Relaxed structures: LiFeTi2O6

In LiFeTi2O6, every Ti atom was replaced by Zr, Sn or Hf. Each began in the structure of LiFeTi2O6, and the atoms and the lattice relaxed within its symmetry.

LiFeTi2O6 (R3), spin-polarized, not the ground state, relaxed in r2SCAN+rVV10 (doubtful: the result may have an error that comes from the set-up or the analysis):
{"group": "R3", "cell": {"a": 5.018, "c": 13.697}, "sites": [["Fe", "3a", 0, 0, 0.2849], ["Li", "3a", 0, 0, 0.0005], ["O", "9b", 0.0185, 0.3485, 0.5505], ["O", "9b", 0.0201, 0.6366, 0.0568], ["Ti", "3a", 0, 0, 0.4935], ["Ti", "3a", 0, 0, 0.7834]]}

LiFeZr2O6 (R3), spin-polarized, relaxed in r2SCAN+rVV10 (doubtful: the result may have an error that comes from the set-up or the analysis):
{"group": "R3", "cell": {"a": 5.331, "c": 13.88}, "sites": [["Fe", "3a", 0, 0, 0.2848], ["Li", "3a", 0, 0, 0.0039], ["O", "9b", 0.0108, 0.362, 0.5515], ["O", "9b", 0.0221, 0.7224, 0.387], ["Zr", "3a", 0, 0, 0.4981], ["Zr", "3a", 0, 0, 0.7821]]}

LiFeSn2O6 (R3), spin-polarized, not the ground state, relaxed in r2SCAN+rVV10 (doubtful: the result may have an error that comes from the set-up or the analysis):
{"group": "R3", "cell": {"a": 5.246, "c": 13.898}, "sites": [["Fe", "3a", 0, 0, 0.7173], ["Li", "3a", 0, 0, 0.9944], ["O", "9b", 0.0266, 0.3494, 0.7813], ["O", "9b", 0.0472, 0.6823, 0.279], ["Sn", "3a", 0, 0, 0.2135], ["Sn", "3a", 0, 0, 0.5094]]}

LiFeHf2O6 (R3), spin-polarized, relaxed in r2SCAN+rVV10 (doubtful: the result may have an error that comes from the set-up or the analysis):
{"group": "R3", "cell": {"a": 5.296, "c": 13.882}, "sites": [["Fe", "3a", 0, 0, 0.7157], ["Hf", "3a", 0, 0, 0.2159], ["Hf", "3a", 0, 0, 0.5046], ["Li", "3a", 0, 0, 0.9954], ["O", "9b", 0.0272, 0.3456, 0.7821], ["O", "9b", 0.0551, 0.69, 0.2793]]}

LiFeHf2O6 (R3), held on the lattice of LiFeTi2O6, spin-polarized, relaxed in HSE06 (doubtful: the result may have an error that comes from the set-up or the analysis):
{"group": "R3", "cell": {"a": 5.02, "c": 13.755}, "sites": [["Fe", "3a", 0, 0, 0.2882], ["Hf", "3a", 0, 0, 0.4985], ["Hf", "3a", 0, 0, 0.7795], ["Li", "3a", 0, 0, 0.9947], ["O", "9b", 0.0178, 0.3143, 0.8871], ["O", "9b", 0.038, 0.6697, 0.054]]}

LiFeHf2O6 (R3), held on the lattice of LiFeTi2O6, spin-polarized, relaxed in PBEsol (doubtful: the result may have an error that comes from the set-up or the analysis):
{"group": "R3", "cell": {"a": 5.018, "c": 13.69}, "sites": [["Fe", "3a", 0, 0, 0.2869], ["Hf", "3a", 0, 0, 0.4983], ["Hf", "3a", 0, 0, 0.7789], ["Li", "3a", 0, 0, 0.9942], ["O", "9b", 0.0181, 0.3134, 0.8878], ["O", "9b", 0.0386, 0.6724, 0.0543]]}

LiFeHf2O6 (R3), held on the lattice of LiFeTi2O6, spin-polarized, relaxed in r2SCAN (doubtful: the result may have an error that comes from the set-up or the analysis):
{"group": "R3", "cell": {"a": 5.03, "c": 13.752}, "sites": [["Fe", "3a", 0, 0, 0.7123], ["Hf", "3a", 0, 0, 0.2207], ["Hf", "3a", 0, 0, 0.5016], ["Li", "3a", 0, 0, 0.0057], ["O", "9b", 0.0036, 0.7041, 0.6126], ["O", "9b", 0.0365, 0.3527, 0.7792]]}

LiFeHf2O6 (R3), held on the lattice of LiFeTi2O6, spin-polarized, relaxed in r2SCAN+rVV10 (doubtful: the result may have an error that comes from the set-up or the analysis):
{"group": "R3", "cell": {"a": 5.018, "c": 13.696}, "sites": [["Fe", "3a", 0, 0, 0.2876], ["Hf", "3a", 0, 0, 0.4987], ["Hf", "3a", 0, 0, 0.7788], ["Li", "3a", 0, 0, 0.9939], ["O", "9b", 0.0173, 0.3132, 0.8877], ["O", "9b", 0.0381, 0.6724, 0.0541]]}
